Relaxed point defects in Ti5Si4 (Pnma)

Each is one defect in a periodic cell, named by the atoms that it adds and removes. Nearby atoms may have rearranged, and its site needn't be the most stable one. Unless it was free, the lattice is the bulk crystal's, which may come from another functional.

Rh in place of one Ti atom (RhSi32Ti39), relaxed in r2SCAN:
72
Lattice="-6.4884 0 6.6197 0 0 13.2394 0 12.6384 0" pbc="T T T"
Ti -1.014 1.605 1.16
Ti -1.014 4.715 1.16
Ti -0.013 7.518 2.145
Ti -0.013 11.44 2.145
Si -1.942 9.479 2.362
Si -2.106 0.476 3.08
Si -2.106 5.843 3.08
Ti -2.186 3.16 3.284
Si -0.253 9.479 4.021
Ti -2.211 7.914 4.452
Ti -2.211 11.044 4.452
Ti -3.202 1.156 5.431
Ti -3.202 5.164 5.431
Si -1.319 3.16 5.673
Si -3.503 9.479 5.906
Si -1.132 6.806 6.397
Si -1.132 12.152 6.397
Rh -5.395 3.16 6.525
Ti -1.065 9.479 6.596
Si -5.348 0.492 6.846
Si -5.348 5.827 6.846
Si -3.056 3.16 7.291
Si -5.186 9.479 7.564
Ti -1.068 1.597 7.755
Ti -1.068 4.722 7.755
Ti -3.266 7.527 7.785
Ti -3.266 11.431 7.785
Ti -4.3 1.596 8.795
Ti -4.3 4.723 8.795
Ti -0.017 7.533 8.762
Ti -0.017 11.425 8.762
Si -1.944 9.479 8.99
Si -6.241 3.16 9.293
Si -2.123 0.477 9.696
Si -2.123 5.842 9.696
Ti -2.188 3.16 9.902
Ti -4.308 9.479 9.959
Si -4.379 6.796 10.16
Si -4.379 12.161 10.16
Si -0.257 9.479 10.643
Si -4.529 3.16 10.898
Ti -0.003 1.146 11.06
Ti -6.48 1.197 11.112
Ti -6.48 5.123 11.112
Ti -0.003 5.173 11.06
Ti -2.205 7.903 11.08
Ti -2.205 11.054 11.08
Ti -3.202 1.213 12.086
Ti -3.202 5.106 12.086
Ti -5.451 7.906 12.102
Ti -5.451 11.051 12.102
Si -1.245 3.16 12.291
Si -3.498 9.479 12.527
Si -1.126 6.785 13.018
Si -1.126 12.172 13.018
Ti -1.062 9.479 13.21
Ti -5.426 3.16 13.281
Si -5.358 0.488 13.474
Si -5.358 5.831 13.474
Si -2.968 3.16 13.948
Si -5.187 9.479 14.181
Ti -3.256 7.528 14.405
Ti -3.256 11.43 14.405
Ti -4.279 1.602 15.422
Ti -4.279 4.717 15.422
Si -6.249 3.16 15.855
Ti -4.311 9.479 16.574
Si -4.376 6.807 16.763
Si -4.376 12.15 16.763
Si -4.556 3.16 17.519
Ti -5.45 7.903 18.712
Ti -5.45 11.054 18.712

Rh in place of one Si atom (RhSi31Ti40), relaxed in r2SCAN:
72
Lattice="-6.4884 0 6.6197 0 0 13.2394 0 12.6384 0" pbc="T T T"
Ti -1.01 1.577 1.128
Ti -1.031 4.726 1.143
Ti -0.019 7.529 2.15
Ti -0.047 11.368 2.169
Si -1.961 9.464 2.381
Si -2.11 0.469 3.07
Si -2.102 5.84 3.085
Ti -2.166 3.159 3.271
Si -0.265 9.467 4.037
Ti -2.223 7.913 4.464
Ti -2.213 11.048 4.466
Ti -3.21 1.247 5.429
Ti -3.22 5.123 5.444
Si -1.285 3.175 5.665
Si -3.515 9.486 5.916
Si -1.134 6.803 6.397
Si -1.122 12.157 6.403
Ti -5.415 3.191 6.604
Ti -1.074 9.475 6.604
Si -5.352 5.842 6.839
Rh -5.345 0.434 6.854
Si -2.979 3.181 7.314
Si -5.193 9.465 7.579
Ti -1.03 1.602 7.76
Ti -1.032 4.734 7.761
Ti -3.257 7.534 7.796
Ti -3.22 11.382 7.829
Ti -4.269 1.559 8.726
Ti -4.273 4.731 8.779
Ti -0.013 7.521 8.765
Ti -0.01 11.434 8.783
Si -1.936 9.461 9.004
Si -6.212 3.153 9.191
Si -2.105 0.467 9.693
Si -2.111 5.837 9.708
Ti -2.172 3.154 9.89
Ti -4.313 9.479 9.961
Si -4.375 6.802 10.157
Si -4.385 12.151 10.151
Si -0.26 9.486 10.654
Si -4.541 3.157 10.855
Ti -6.477 1.211 11.096
Ti 0 1.263 11.06
Ti -6.457 5.107 11.088
Ti -2.208 7.906 11.089
Ti -2.22 11.043 11.082
Ti -3.244 1.219 12.053
Ti -3.229 5.109 12.069
Ti -5.457 7.909 12.103
Ti -5.454 11.047 12.098
Si -1.304 3.174 12.289
Si -3.51 9.475 12.538
Si -1.133 6.798 13.023
Si -1.187 12.15 13.029
Ti -5.413 3.164 13.25
Ti -1.079 9.459 13.232
Si -5.353 0.483 13.464
Si -5.354 5.837 13.457
Si -2.982 3.157 13.947
Si -5.199 9.478 14.19
Ti -3.266 7.53 14.409
Ti -3.27 11.42 14.427
Ti -4.277 1.594 15.408
Ti -4.266 4.736 15.393
Si -6.224 3.177 15.823
Ti -4.32 9.484 16.585
Si -4.381 6.802 16.778
Si -4.379 12.156 16.783
Si -4.535 3.184 17.47
Ti -6.471 5.118 17.712
Ti -5.458 7.921 18.722
Ti -5.478 11.087 18.765
